Relaxed structures from a DFT study of Cu on Ga's site at the As core of the 30° Shockley partial in GaAs (F-43m)

They can include metastable forms and reference structures, such as a clean host or a free molecule. Learned potentials proposed many of the starting structures, and made any amorphous part.

The defect in the dipole's cell (As288CuGa287, charge -2), relaxed in r2SCAN:
576
Lattice="21.4436 -19.6645 0.9696 20.3312 19.6645 -0.8532 0 0 16.0337" pbc="T T T"
As 12.494 9.413 -0.365
Ga 28.723 10.236 -0.285
As 17.188 6.127 -0.184
As 24.147 6.122 -0.152
Ga 19.504 6.936 -0.153
Ga 26.453 6.94 -0.205
As 19.485 9.392 -0.165
As 26.426 9.39 -0.209
Ga 14.827 10.217 -0.235
Ga 21.8 10.206 -0.158
As 14.855 12.679 -0.208
As 21.906 2.85 -0.071
Ga 17.23 3.669 -0.119
Ga 24.209 3.67 -0.098
As 21.805 12.661 -0.123
Ga 17.187 13.489 -0.133
Ga 24.115 13.481 -0.15
As 24.141 15.932 -0.077
Ga 15.156 0.375 0.036
Ga 22.014 0.396 0.048
As 17.253 15.945 -0.048
Ga 19.585 16.779 -0.021
Ga 26.858 -2.856 0.237
Ga 12.987 -2.839 0.284
As 12.923 -0.408 0.253
As 31.642 -3.582 0.394
Ga 10.733 -6.27 0.475
Ga 31.623 -6.065 0.494
As 10.766 -3.871 0.491
As 8.397 -6.999 0.599
Ga 6.108 -2.892 0.722
Ga 33.999 -2.804 0.859
As 6.145 -0.426 0.857
Ga 3.915 0.437 0.961
As 41.226 -0.422 1.097
Ga 38.938 0.412 1.158
As 4.228 2.881 1.202
As 34.162 -0.362 1.276
Ga 6.605 3.664 1.276
As 6.647 6.133 1.371
Ga 34.488 3.752 1.504
As 34.526 6.193 1.535
Ga 8.993 6.931 1.555
Ga 11.329 10.256 1.615
As 11.411 2.717 1.67
As 32.189 2.999 1.674
As 13.686 6.129 1.713
Ga 29.906 7.003 1.672
As 29.891 9.44 1.695
As 9.704 -0.555 1.809
Ga 13.662 3.655 1.779
Ga 27.675 3.681 1.85
As 27.62 6.137 1.79
Ga 16.003 6.945 1.802
As 16 9.405 1.782
As 22.957 9.386 1.842
Ga 18.322 10.214 1.837
Ga 25.266 10.203 1.804
As 25.262 12.651 1.835
As 18.419 2.851 1.908
As 25.378 2.856 1.91
Ga 20.727 3.664 1.919
As 20.672 6.119 1.86
Ga 22.982 6.933 1.852
As 18.34 12.671 1.873
Ga 20.66 13.489 1.892
As 23.216 -0.42 2.049
As 30.042 -0.405 1.955
Ga 25.514 0.403 2.009
As 20.713 15.945 1.976
Ga 23.032 16.776 1.957
As 16.251 -0.41 2.116
Cu 11.793 0.418 2.14
Ga 18.543 0.399 2.072
As 18.732 -16.788 2.207
Ga 21.046 -15.959 2.175
As 21.039 -3.685 2.192
Ga 16.385 -2.856 2.22
Ga 23.35 -2.871 2.193
As 21.11 -13.503 2.251
Ga 16.499 -12.665 2.312
Ga 23.434 -12.688 2.261
As 16.502 -10.217 2.336
As 23.453 -10.23 2.29
Ga 18.811 -9.402 2.291
Ga 25.78 -9.417 2.333
As 18.787 -6.951 2.275
As 25.769 -6.958 2.307
Ga 21.098 -6.137 2.259
As 14.095 -3.685 2.312
As 28.051 -3.676 2.285
Ga 30.372 -2.818 2.32
Ga 14.151 -6.128 2.354
Ga 28.093 -6.133 2.378
Ga 9.544 -2.925 2.399
Ga 32.17 0.658 2.375
As 30.449 -10.252 2.482
Ga 11.876 -9.425 2.468
As 11.861 -6.989 2.498
As 32.793 -6.93 2.534
Ga 7.233 -6.19 2.616
As 7.256 -3.756 2.671
Ga 7.575 0.355 2.723
Ga 35.135 -6.148 2.755
As 35.191 -3.689 2.842
Ga 37.547 -2.888 2.936
As 2.838 -0.424 2.973
Ga 0.557 0.418 3.034
As 37.789 -0.434 3.144
Ga 35.507 0.37 3.241
As 7.811 2.799 3.26
As 35.616 2.859 3.459
Ga 10.198 3.579 3.551
As 10.16 6.078 3.593
Ga 33.378 6.996 3.56
As 12.494 9.409 3.647
Ga 31.081 3.852 3.689
As 31.049 6.265 3.679
Ga 12.486 6.929 3.686
Ga 28.735 10.232 3.719
As 14.898 2.837 3.82
As 28.839 2.864 3.841
As 17.18 6.117 3.82
Ga 26.46 6.95 3.8
As 19.485 9.39 3.842
As 26.431 9.4 3.797
Ga 14.824 10.221 3.773
Ga 21.802 10.208 3.85
As 14.846 12.686 3.805
As 21.91 2.851 3.932
Ga 17.213 3.654 3.887
Ga 24.21 3.67 3.908
As 24.155 6.124 3.853
Ga 19.498 6.931 3.856
As 21.816 12.666 3.884
Ga 17.178 13.49 3.88
Ga 24.131 13.489 3.856
As 24.185 15.946 3.93
Ga 22.05 0.399 4.042
Ga 28.911 0.383 3.98
As 17.235 15.946 3.973
Ga 19.565 16.776 3.993
As 12.674 -0.431 4.138
As 19.759 -0.418 4.064
As 26.626 -0.42 4.057
Ga 14.979 0.38 4.094
As 22.188 -16.784 4.172
Ga 17.58 -15.962 4.229
Ga 24.523 -15.959 4.182
As 17.569 -3.687 4.218
As 24.53 -3.692 4.221
Ga 19.868 -2.869 4.187
As 17.641 -13.504 4.298
As 24.591 -13.501 4.268
Ga 19.953 -12.683 4.263
Ga 26.929 -12.693 4.33
As 19.967 -10.227 4.292
Ga 22.285 -9.412 4.29
As 15.324 -6.958 4.34
As 22.266 -6.957 4.272
Ga 17.626 -6.135 4.281
Ga 24.586 -6.146 4.296
Ga 26.846 -2.864 4.253
Ga 12.944 -2.829 4.324
As 13.049 -10.235 4.438
As 26.955 -10.227 4.351
Ga 15.349 -9.402 4.351
As 29.298 -6.929 4.409
As 31.659 -3.58 4.399
Ga 29.288 -9.405 4.459
Ga 10.67 -6.114 4.487
Ga 31.629 -6.064 4.5
As 10.637 -3.648 4.486
As 8.386 -6.989 4.604
Ga 6.177 -2.896 4.718
As 6.425 -0.435 4.802
Ga 34.04 -2.842 4.853
Ga 4.108 0.412 4.935
Ga 32.255 0.653 4.859
As 41.154 -0.424 5.127
Ga 38.868 0.415 5.2
As 4.258 2.871 5.2
Ga 6.618 3.663 5.244
As 34.379 -0.428 5.272
As 6.654 6.132 5.366
Ga 34.51 3.757 5.483
As 34.535 6.196 5.543
As 32.227 2.978 5.637
Ga 8.994 6.933 5.553
Ga 11.328 10.257 5.622
As 11.382 2.762 5.691
As 13.67 6.105 5.725
Ga 29.901 7.01 5.71
As 29.889 9.445 5.714
Ga 13.707 3.631 5.794
Ga 27.666 3.686 5.828
As 27.614 6.141 5.798
Ga 15.997 6.927 5.807
As 15.994 9.391 5.787
As 22.958 9.386 5.849
Ga 18.319 10.205 5.843
Ga 25.267 10.2 5.813
As 25.259 12.649 5.849
As 30.242 -0.348 5.948
As 18.426 2.851 5.908
As 25.371 2.856 5.918
Ga 20.733 3.665 5.924
As 20.675 6.12 5.866
Ga 22.986 6.933 5.857
As 18.341 12.663 5.877
Ga 20.662 13.486 5.895
Ga 23.038 16.781 5.949
Ga 18.581 0.4 6.045
Ga 25.478 0.403 6.047
As 20.719 15.942 5.974
As 16.299 -0.423 6.055
As 23.19 -0.423 6.075
As 18.718 -16.786 6.22
Ga 21.037 -15.957 6.186
As 21.038 -3.687 6.205
Ga 16.404 -2.869 6.216
Ga 23.347 -2.873 6.205
Ga 11.684 0.342 6.239
As 21.105 -13.501 6.26
Ga 16.505 -12.663 6.317
Ga 23.429 -12.68 6.27
As 16.504 -10.215 6.347
As 23.454 -10.223 6.298
Ga 18.813 -9.403 6.302
Ga 25.782 -9.41 6.343
As 18.787 -6.952 6.288
As 25.777 -6.949 6.315
Ga 21.098 -6.139 6.27
As 14.118 -3.717 6.292
As 28.074 -3.657 6.289
Ga 30.4 -2.781 6.319
Ga 11.876 -9.434 6.441
As 11.864 -6.997 6.434
Ga 14.163 -6.157 6.352
Ga 28.105 -6.119 6.385
As 30.45 -10.252 6.492
As 32.789 -6.929 6.546
Ga 7.232 -6.205 6.632
Ga 9.538 -3.001 6.613
As 7.233 -3.769 6.714
Ga 35.129 -6.145 6.775
As 35.175 -3.685 6.878
As 2.874 -0.417 6.91
Ga 7.371 0.419 6.935
Ga 37.527 -2.876 6.957
Ga 0.587 0.419 6.99
As 37.706 -0.416 7.2
As 9.545 -0.61 7.255
Ga 35.411 0.447 7.332
As 7.767 2.846 7.283
As 35.6 2.904 7.479
Ga 10.168 3.585 7.612
As 10.155 6.074 7.6
Ga 33.372 6.999 7.567
Ga 31.083 3.732 7.675
As 31.069 6.184 7.677
Ga 12.487 6.925 7.7
As 12.492 9.404 7.654
Ga 28.723 10.231 7.731
As 14.94 2.842 7.842
As 28.811 2.888 7.839
As 17.189 6.127 7.829
Ga 26.453 6.939 7.811
As 26.426 9.39 7.807
Ga 14.826 10.212 7.78
As 14.854 12.675 7.809
Ga 28.998 0.443 7.912
As 21.907 2.85 7.942
Ga 17.248 3.671 7.894
Ga 24.21 3.67 7.918
As 24.148 6.122 7.864
Ga 19.507 6.936 7.863
As 19.485 9.392 7.851
Ga 21.801 10.206 7.858
As 21.806 12.661 7.894
Ga 17.186 13.487 7.883
Ga 24.117 13.48 7.866
As 24.142 15.933 7.94
As 26.699 -0.407 8.032
As 17.251 15.944 7.969
Ga 19.584 16.777 7.996
As 19.725 -0.418 8.084
Ga 15.216 0.399 8.07
Ga 22.022 0.397 8.063
As 22.197 -16.784 8.171
Ga 17.581 -15.958 8.245
Ga 24.531 -15.961 8.178
As 17.562 -3.688 8.231
As 24.541 -3.685 8.226
Ga 19.863 -2.868 8.197
As 12.972 -0.461 8.184
As 17.64 -13.501 8.309
As 24.592 -13.503 8.268
Ga 19.953 -12.683 8.274
Ga 26.931 -12.702 8.332
As 19.971 -10.227 8.3
Ga 22.288 -9.41 8.299
As 22.273 -6.955 8.279
Ga 17.619 -6.138 8.293
Ga 24.593 -6.14 8.302
Ga 12.998 -2.917 8.312
Ga 26.859 -2.856 8.253
As 13.029 -10.218 8.446
As 26.954 -10.234 8.358
Ga 15.34 -9.41 8.363
As 15.315 -6.963 8.356
As 29.293 -6.932 8.42
As 31.642 -3.582 8.412
Ga 29.286 -9.408 8.468
Ga 10.736 -6.296 8.487
Ga 31.623 -6.065 8.511
As 10.761 -3.891 8.493
As 8.395 -7.003 8.613
Ga 6.11 -2.899 8.735
Ga 33.999 -2.805 8.877
As 6.15 -0.426 8.871
Ga 3.912 0.438 8.979
As 41.224 -0.423 9.113
Ga 38.936 0.412 9.175
As 4.228 2.882 9.219
As 34.161 -0.362 9.293
Ga 6.599 3.676 9.282
As 6.642 6.138 9.386
Ga 34.488 3.751 9.521
As 34.526 6.192 9.552
Ga 8.991 6.92 9.572
Ga 11.328 10.251 9.632
As 11.425 2.801 9.703
As 32.188 2.998 9.691
As 13.685 6.123 9.734
Ga 29.907 7.001 9.689
As 29.892 9.438 9.711
As 9.589 -0.623 9.784
Ga 13.741 3.659 9.811
As 27.62 6.137 9.807
Ga 16.01 6.937 9.819
As 15.997 9.398 9.799
Ga 25.27 10.205 9.821
As 18.428 2.853 9.925
As 25.379 2.857 9.926
Ga 20.737 3.666 9.935
Ga 27.675 3.681 9.866
As 20.675 6.121 9.877
Ga 22.986 6.935 9.869
As 22.96 9.389 9.859
Ga 18.322 10.21 9.853
As 18.339 12.668 9.89
As 25.265 12.655 9.852
Ga 20.659 13.487 9.909
As 30.041 -0.404 9.972
Ga 25.519 0.404 10.026
As 20.711 15.943 9.992
Ga 23.03 16.775 9.974
As 16.28 -0.418 10.135
As 23.222 -0.421 10.065
Ga 11.778 0.387 10.114
Ga 18.573 0.403 10.089
As 18.731 -16.788 10.224
Ga 21.046 -15.959 10.191
As 21.045 -3.687 10.209
Ga 16.409 -2.869 10.237
Ga 23.355 -2.872 10.21
As 21.109 -13.503 10.268
Ga 16.501 -12.669 10.328
Ga 23.432 -12.688 10.278
As 23.452 -10.23 10.307
Ga 18.814 -9.406 10.308
Ga 25.778 -9.417 10.35
As 18.792 -6.956 10.292
As 25.768 -6.958 10.324
Ga 21.102 -6.139 10.275
As 14.119 -3.707 10.334
As 28.05 -3.674 10.302
Ga 30.371 -2.817 10.337
As 16.505 -10.222 10.353
Ga 14.16 -6.156 10.373
Ga 28.092 -6.131 10.395
Ga 9.568 -3.009 10.43
Ga 32.169 0.658 10.393
As 30.449 -10.261 10.499
Ga 11.878 -9.434 10.484
As 11.864 -6.996 10.514
As 32.792 -6.934 10.551
Ga 7.239 -6.195 10.634
As 7.256 -3.754 10.688
Ga 35.134 -6.15 10.772
Ga 7.501 0.408 10.766
As 35.189 -3.691 10.858
Ga 37.546 -2.889 10.952
As 2.835 -0.425 10.989
Ga 0.553 0.419 11.05
As 37.788 -0.435 11.16
Ga 35.506 0.37 11.258
As 7.805 2.824 11.281
As 35.616 2.859 11.476
Ga 10.191 3.57 11.65
As 10.164 6.065 11.611
Ga 33.379 6.995 11.578
Ga 31.081 3.851 11.706
As 31.049 6.265 11.697
Ga 12.492 6.922 11.717
As 12.492 9.403 11.664
Ga 28.737 10.231 11.737
As 17.184 6.12 11.842
Ga 26.461 6.951 11.817
As 26.432 9.401 11.815
Ga 14.823 10.217 11.792
As 14.845 12.682 11.821
As 14.921 2.847 11.864
As 28.839 2.864 11.859
Ga 17.242 3.662 11.911
Ga 24.213 3.671 11.925
As 24.156 6.125 11.87
Ga 19.503 6.934 11.874
As 19.487 9.391 11.86
Ga 21.804 10.209 11.867
As 21.817 12.667 11.901
Ga 17.177 13.488 11.897
Ga 24.132 13.489 11.875
As 24.185 15.947 11.946
Ga 28.911 0.384 11.997
As 21.913 2.852 11.95
As 17.233 15.944 11.989
Ga 19.563 16.775 12.01
As 19.773 -0.419 12.082
As 26.626 -0.419 12.075
Ga 15.05 0.397 12.11
Ga 22.061 0.401 12.059
As 22.188 -16.784 12.189
Ga 17.579 -15.962 12.247
Ga 24.522 -15.958 12.202
As 17.58 -3.693 12.237
As 24.531 -3.692 12.239
Ga 19.878 -2.871 12.204
As 12.727 -0.431 12.24
As 17.641 -13.505 12.316
As 24.589 -13.5 12.285
Ga 19.953 -12.684 12.281
As 19.967 -10.228 12.31
Ga 22.285 -9.412 12.308
As 22.267 -6.957 12.29
Ga 17.632 -6.142 12.297
Ga 24.587 -6.146 12.313
Ga 12.947 -2.877 12.328
Ga 26.846 -2.864 12.271
Ga 26.925 -12.692 12.351
As 26.953 -10.226 12.368
Ga 15.352 -9.41 12.368
As 15.331 -6.967 12.361
As 29.297 -6.93 12.423
As 31.658 -3.58 12.416
As 13.05 -10.237 12.457
Ga 29.288 -9.405 12.475
Ga 10.678 -6.13 12.508
Ga 31.629 -6.064 12.515
As 10.64 -3.659 12.525
As 8.388 -6.989 12.623
Ga 6.178 -2.898 12.744
As 6.417 -0.436 12.837
Ga 34.039 -2.842 12.869
Ga 32.254 0.653 12.876
Ga 4.097 0.413 12.953
As 41.151 -0.424 13.142
Ga 38.866 0.415 13.216
As 4.256 2.872 13.219
As 34.379 -0.428 13.289
Ga 6.614 3.665 13.293
As 6.653 6.134 13.383
Ga 34.51 3.757 13.501
As 34.535 6.196 13.561
Ga 8.995 6.933 13.576
Ga 11.328 10.258 13.639
As 32.227 2.978 13.654
Ga 29.901 7.012 13.727
As 29.889 9.446 13.733
As 11.378 2.77 13.754
Ga 13.711 3.631 13.842
Ga 27.666 3.686 13.845
As 13.671 6.105 13.751
As 27.615 6.141 13.816
Ga 15.998 6.928 13.831
As 15.994 9.392 13.805
Ga 25.267 10.2 13.831
As 18.431 2.854 13.935
As 25.371 2.857 13.937
Ga 20.737 3.667 13.943
As 20.677 6.121 13.884
Ga 22.987 6.934 13.874
As 22.958 9.386 13.867
Ga 18.319 10.205 13.861
As 25.259 12.648 13.867
As 18.341 12.663 13.894
Ga 20.662 13.486 13.913
As 30.242 -0.348 13.966
As 20.718 15.942 13.989
Ga 23.037 16.781 13.968
As 16.308 -0.424 14.077
As 23.19 -0.423 14.095
Ga 18.588 0.402 14.056
Ga 25.478 0.403 14.066
As 18.717 -16.786 14.237
Ga 21.036 -15.957 14.203
As 21.038 -3.687 14.226
Ga 16.402 -2.872 14.225
Ga 23.347 -2.873 14.223
As 21.105 -13.501 14.278
Ga 16.505 -12.663 14.336
Ga 23.428 -12.68 14.289
As 23.453 -10.223 14.315
Ga 18.813 -9.402 14.321
As 18.787 -6.952 14.308
As 25.777 -6.95 14.332
Ga 21.098 -6.139 14.288
As 14.116 -3.708 14.313
As 28.074 -3.657 14.306
Ga 30.4 -2.781 14.336
As 16.504 -10.216 14.367
Ga 25.782 -9.41 14.361
Ga 14.163 -6.15 14.364
Ga 28.105 -6.119 14.401
Ga 11.652 0.359 14.355
As 30.45 -10.253 14.502
Ga 11.877 -9.431 14.46
As 11.866 -6.995 14.46
As 32.789 -6.928 14.56
Ga 7.231 -6.206 14.654
As 7.231 -3.772 14.735
Ga 9.53 -2.987 14.656
Ga 35.129 -6.145 14.792
As 35.175 -3.685 14.894
As 2.869 -0.417 14.927
Ga 37.527 -2.876 14.974
Ga 0.584 0.42 15.005
Ga 7.375 0.43 14.968
As 37.706 -0.416 15.217
As 9.52 -0.618 15.293
Ga 35.412 0.447 15.349
As 7.785 2.854 15.308
As 35.6 2.904 15.496
As 10.153 6.092 15.613
Ga 33.371 7.002 15.584
Ga 10.198 3.606 15.713
Ga 31.083 3.733 15.692
As 31.069 6.185 15.694
Ga 12.484 6.936 15.726
Ga 28.997 0.443 15.93
As 14.931 2.835 15.875
As 28.811 2.888 15.856
As 19.716 -0.415 16.104
As 26.698 -0.408 16.051
As 22.196 -16.784 16.187
Ga 24.531 -15.961 16.201
As 24.54 -3.685 16.245
Ga 19.854 -2.866 16.214
Ga 17.581 -15.957 16.263
As 17.64 -13.5 16.327
As 24.594 -13.503 16.285
Ga 19.953 -12.682 16.292
As 19.971 -10.226 16.319
Ga 22.288 -9.41 16.318
As 22.272 -6.954 16.298
Ga 17.614 -6.131 16.309
Ga 24.592 -6.14 16.32
As 17.553 -3.681 16.251
Ga 26.934 -12.704 16.356
As 26.955 -10.235 16.375
Ga 15.337 -9.401 16.379
As 15.309 -6.954 16.374
As 29.294 -6.932 16.434
As 13.028 -10.215 16.465
Ga 29.287 -9.408 16.483
